Relaxed structures: HfTaGaC

In HfTaGaC, every Hf atom was replaced by Ti, Mn or Zr. Each began in the structure of HfTaGaC, and the atoms and the lattice relaxed within its symmetry.

HfTaGaC (P-3m1), relaxed in OFR2 (VASP):
{"group": "P-3m1", "cell": {"a": 3.184, "c": 13.636}, "sites": [["C", "1a", 0, 0, 0], ["C", "1b", 0, 0, 0.5], ["Ga", "2d", "1/3", "2/3", 0.7442], ["Hf", "2d", "1/3", "2/3", 0.093], ["Ta", "2d", "1/3", "2/3", 0.4126]]}

TiTaGaC (P-3m1), relaxed in OFR2 (VASP):
{"group": "P-3m1", "cell": {"a": 3.078, "c": 13.41}, "sites": [["C", "1a", 0, 0, 0], ["C", "1b", 0, 0, 0.5], ["Ga", "2d", "1/3", "2/3", 0.7558], ["Ta", "2d", "1/3", "2/3", 0.4073], ["Ti", "2d", "1/3", "2/3", 0.0851]]}

TiTaGaC (P-3m1), relaxed in HSE06 (our DFT code):
{"group": "P-3m1", "cell": {"a": 3.071, "c": 13.523}, "sites": [["C", "1a", 0, 0, 0], ["C", "1b", 0, 0, 0.5], ["Ga", "2d", "1/3", "2/3", 0.7556], ["Ta", "2d", "1/3", "2/3", 0.4081], ["Ti", "2d", "1/3", "2/3", 0.0836]]}

MnTaGaC (P-3m1), spin-polarized, relaxed in PBEsol (our DFT code):
{"group": "P-3m1", "cell": {"a": 3.01, "c": 12.782}, "sites": [["C", "1a", 0, 0, 0], ["C", "1b", 0, 0, 0.5], ["Ga", "2d", "1/3", "2/3", 0.7714], ["Mn", "2d", "1/3", "2/3", 0.0748], ["Ta", "2d", "1/3", "2/3", 0.4013]]}

MnTaGaC (P-3m1), spin-polarized, relaxed in HSE06 (our DFT code) (doubtful):
{"group": "P-3m1", "cell": {"a": 3.042, "c": 13.277}, "sites": [["C", "1a", 0, 0, 0], ["C", "1b", 0, 0, 0.5], ["Ga", "2d", "1/3", "2/3", 0.7606], ["Mn", "2d", "1/3", "2/3", 0.0828], ["Ta", "2d", "1/3", "2/3", 0.4057]]}

ZrTaGaC (P-3m1), relaxed in PBEsol (our DFT code):
{"group": "P-3m1", "cell": {"a": 3.196, "c": 13.75}, "sites": [["C", "1a", 0, 0, 0], ["C", "1b", 0, 0, 0.5], ["Ga", "2d", "1/3", "2/3", 0.7418], ["Ta", "2d", "1/3", "2/3", 0.4147], ["Zr", "2d", "1/3", "2/3", 0.0936]]}

ZrTaGaC (P-3m1), relaxed in OFR2 (VASP):
{"group": "P-3m1", "cell": {"a": 3.212, "c": 13.722}, "sites": [["C", "1a", 0, 0, 0], ["C", "1b", 0, 0, 0.5], ["Ga", "2d", "1/3", "2/3", 0.7416], ["Ta", "2d", "1/3", "2/3", 0.414], ["Zr", "2d", "1/3", "2/3", 0.0944]]}

ZrTaGaC (P-3m1), relaxed in HSE06 (our DFT code):
{"group": "P-3m1", "cell": {"a": 3.207, "c": 13.855}, "sites": [["C", "1a", 0, 0, 0], ["C", "1b", 0, 0, 0.5], ["Ga", "2d", "1/3", "2/3", 0.7416], ["Ta", "2d", "1/3", "2/3", 0.4149], ["Zr", "2d", "1/3", "2/3", 0.0928]]}

TiTaGaC (P-3m1), held on the lattice of HfTaGaC, relaxed in OFR2 (VASP):
{"group": "P-3m1", "cell": {"a": 3.184, "c": 13.635}, "sites": [["C", "1a", 0, 0, 0], ["C", "1b", 0, 0, 0.5], ["Ga", "2d", "1/3", "2/3", 0.7538], ["Ta", "2d", "1/3", "2/3", 0.4108], ["Ti", "2d", "1/3", "2/3", 0.0834]]}

TiTaGaC (P-3m1), held on the lattice of HfTaGaC, relaxed in HSE06 (our DFT code):
{"group": "P-3m1", "cell": {"a": 3.189, "c": 13.77}, "sites": [["C", "1a", 0, 0, 0], ["C", "1b", 0, 0, 0.5], ["Ga", "2d", "1/3", "2/3", 0.7536], ["Ta", "2d", "1/3", "2/3", 0.412], ["Ti", "2d", "1/3", "2/3", 0.0815]]}
